Relaxed surfaces of Sr3Co8Si4 (I4/mmm)

Miller indices refer to the conventional cell with roughly a = 4.0 Å, c = 34.9 Å. A slab's termination, or an adsorbate's site, needn't be the most stable one. Unless it was free, the lattice is the bulk crystal's, which may come from another functional.

A (112) slab (64 Co, 32 Si and 24 Sr atoms), relaxed in r2SCAN with the first 42 atoms held:
120
Lattice="5.5857 0 0 0 35.8087 0 0 0 26.3117" pbc="T T F"
Co 1.396 11.183 11.301
Co 4.189 11.183 11.301
Co 1.396 29.087 11.301
Co 4.189 29.087 11.301
Sr 0 3.009 11.424
Sr 0 20.913 11.424
Si 2.793 4.464 11.654
Si 2.793 22.369 11.654
Si 0 6.882 12.035
Co 2.793 6.968 12.049
Si 0 24.786 12.035
Co 2.793 24.872 12.049
Co 0 9.63 12.469
Si 2.793 9.716 12.483
Co 0 27.534 12.469
Si 2.793 27.62 12.483
Si 0 12.133 12.865
Si 0 30.038 12.865
Sr 2.793 13.588 13.094
Sr 2.793 31.493 13.094
Co 1.396 5.415 13.217
Co 4.189 5.415 13.217
Co 1.396 23.319 13.217
Co 4.189 23.319 13.217
Co 1.396 8.081 13.638
Co 4.189 8.081 13.638
Sr 0 17.033 13.638
Co 1.396 25.985 13.638
Co 4.189 25.985 13.638
Sr 0 34.937 13.638
Co 1.396 10.747 14.059
Co 4.189 10.747 14.059
Co 1.396 28.652 14.059
Co 4.189 28.652 14.059
Sr 2.793 2.573 14.182
Sr 2.793 20.478 14.182
Si 0 4.029 14.412
Si 0 21.933 14.412
Si 2.793 6.446 14.794
Co 0 6.532 14.808
Co 0 24.437 14.808
Si 2.793 24.351 14.794
Co 1.54 6.566 7.674
Co 4.046 6.566 7.674
Co 1.54 24.47 7.674
Co 4.046 24.47 7.674
Sr 0 0.356 7.772
Sr 0 18.261 7.772
Co 1.394 8.965 8.128
Co 4.191 8.965 8.128
Co 1.394 26.869 8.128
Co 4.191 26.869 8.128
Sr 2.793 3.744 8.431
Co 1.253 11.389 8.44
Co 4.333 11.389 8.44
Sr 2.793 21.648 8.431
Co 1.253 29.293 8.44
Co 4.333 29.293 8.44
Si 0 5.141 8.764
Si 0 23.045 8.764
Co 0 7.48 9.286
Co 0 25.384 9.286
Si 2.793 7.386 9.421
Si 2.793 25.29 9.421
Co 2.793 10.011 9.683
Co 2.793 27.915 9.683
Si 0 10.05 9.84
Si 0 27.954 9.84
Si 2.793 12.392 9.924
Si 2.793 30.297 9.924
Sr 0 13.884 10.014
Sr 0 31.788 10.014
Co 1.39 5.858 10.46
Co 4.196 5.858 10.46
Co 1.39 23.763 10.46
Co 4.196 23.763 10.46
Sr 2.793 17.572 10.69
Sr 2.793 35.476 10.69
Co 1.399 8.511 10.949
Co 4.187 8.511 10.949
Co 1.399 26.415 10.949
Co 4.187 26.415 10.949
Co 2.793 9.196 15.192
Si 0 9.252 15.208
Co 2.793 27.1 15.192
Si 0 27.157 15.208
Si 2.793 11.61 15.718
Si 2.793 29.514 15.718
Co 1.413 4.997 15.977
Co 4.173 4.997 15.977
Sr 0 13.006 16.006
Co 1.413 22.901 15.977
Co 4.173 22.901 15.977
Sr 0 30.91 16.006
Co 1.404 7.634 16.29
Co 4.182 7.634 16.29
Co 1.404 25.539 16.29
Co 4.182 25.539 16.29
Co 1.371 10.185 16.844
Co 4.214 10.185 16.844
Sr 2.793 16.528 16.768
Co 1.371 28.09 16.844
Co 4.214 28.09 16.844
Sr 2.793 34.433 16.768
Sr 0 2.522 17.311
Si 2.793 3.805 17.262
Sr 0 20.426 17.311
Si 2.793 21.71 17.262
Si 0 6.132 17.37
Si 0 24.037 17.37
Co 2.793 6.193 17.728
Co 2.793 24.097 17.728
Si 2.793 8.671 17.813
Si 2.793 26.576 17.813
Co 0 8.481 18.119
Co 0 26.386 18.119
Si 0 10.863 18.482
Si 0 28.767 18.482
Sr 2.793 11.899 18.984
Sr 2.793 29.804 18.984

A (113) slab (64 Co, 32 Si and 24 Sr atoms, net moment 1.1 μB), relaxed in r2SCAN with the first 51 atoms held:
120
Lattice="5.5857 0 0 2.7929 36.3492 0 0 0 28.1272" pbc="T T F"
Sr 2.793 3.394 11.776
Co 5.586 28.412 11.963
Si 2.793 28.497 11.983
Si 5.586 4.827 12.116
Co 1.396 11.553 12.274
Co 4.189 11.553 12.274
Sr 5.586 17.853 12.331
Co 4.189 24.152 12.389
Co 6.982 24.152 12.389
Si 5.586 30.878 12.547
Si 2.793 7.209 12.68
Co 5.586 7.293 12.7
Sr 2.793 32.312 12.886
Co 4.189 26.779 13.011
Co 6.982 26.779 13.011
Sr 2.793 21.246 13.135
Co 2.793 9.916 13.321
Si 5.586 10 13.341
Si 5.586 22.68 13.475
Co 4.189 29.406 13.633
Co 6.982 29.406 13.633
Co 1.396 5.656 13.747
Co 4.189 5.656 13.747
Sr 5.586 35.705 13.69
Si 2.793 12.382 13.906
Si 2.793 25.061 14.039
Co 5.586 25.146 14.059
Sr 5.586 13.815 14.245
Co 1.396 8.283 14.37
Co 4.189 8.283 14.37
Sr 5.586 2.75 14.494
Co 2.793 27.768 14.68
Si 5.586 27.853 14.7
Si 2.793 4.183 14.834
Co 1.396 10.909 14.992
Co 4.189 10.909 14.992
Sr 2.793 17.209 15.049
Co 4.189 23.509 15.106
Co 6.982 23.509 15.106
Si 2.793 30.235 15.264
Co 2.793 6.65 15.418
Si 5.586 6.565 15.398
Sr 5.586 31.668 15.604
Co 4.189 26.135 15.728
Co 6.982 26.135 15.728
Sr 5.586 20.603 15.853
Co 5.586 9.272 16.039
Si 2.793 9.357 16.059
Si 2.793 22.036 16.192
Co 4.189 28.762 16.351
Co 6.982 28.762 16.351
Sr 2.793 23.362 7.383
Sr 2.793 2.725 7.886
Si 5.586 24.389 7.963
Sr 5.586 5.66 8.259
Co 5.585 26.726 8.517
Si 2.793 26.505 8.8
Co 2.793 28.961 9.076
Sr 2.794 19.022 9.304
Si 2.793 5.615 9.382
Si 5.585 29.006 9.444
Co 4.211 24.922 9.654
Co 6.96 24.922 9.654
Si 2.793 31.312 9.712
Sr 5.586 32.615 9.799
Co 2.793 8.058 9.868
Si 5.586 8.007 10.183
Sr 5.585 22.091 10.28
Co 4.179 27.423 10.403
Co 6.992 27.423 10.402
Sr 5.586 0.225 10.517
Co 5.586 10.502 10.463
Si 2.792 23.398 10.666
Si 2.793 10.485 10.786
Co 4.17 30.03 10.915
Co 7.001 30.03 10.914
Co 1.401 6.339 11.031
Co 4.184 6.339 11.031
Si 5.586 12.845 11.106
Sr 2.793 14.143 11.1
Si 5.585 25.727 11.353
Co 2.793 25.782 11.38
Co 1.399 8.922 11.75
Co 4.187 8.922 11.75
Co 1.387 5.006 16.451
Co 4.199 5.006 16.451
Si 5.586 11.723 16.679
Si 5.597 24.513 16.657
Sr 2.793 34.956 16.727
Co 2.794 24.463 16.87
Co 1.392 7.64 17.016
Co 4.193 7.64 17.016
Sr 2.793 13.024 17.055
Si 2.796 27.15 17.311
Co 5.585 27.105 17.413
Sr 2.793 2.229 17.478
Si 5.586 3.677 17.725
Co 1.398 10.216 17.732
Co 4.188 10.216 17.732
Co 4.332 22.938 17.754
Co 6.852 22.993 17.825
Si 2.793 6.008 17.994
Sr 5.585 16.164 17.973
Si 5.587 29.355 18.102
Co 5.586 6.04 18.162
Co 4.265 25.455 18.367
Co 6.92 25.503 18.392
Sr 2.796 30.66 18.547
Si 5.586 8.608 18.651
Co 2.792 8.502 18.767
Co 4.055 27.822 19.11
Co 7.121 27.849 19.106
Co 1.542 4.554 19.281
Co 4.044 4.555 19.279
Si 2.793 10.767 19.492
Co 1.403 6.928 19.809
Co 4.182 6.929 19.807
Sr 5.585 12.083 19.97
Co 1.255 9.267 20.469
Co 4.33 9.267 20.47
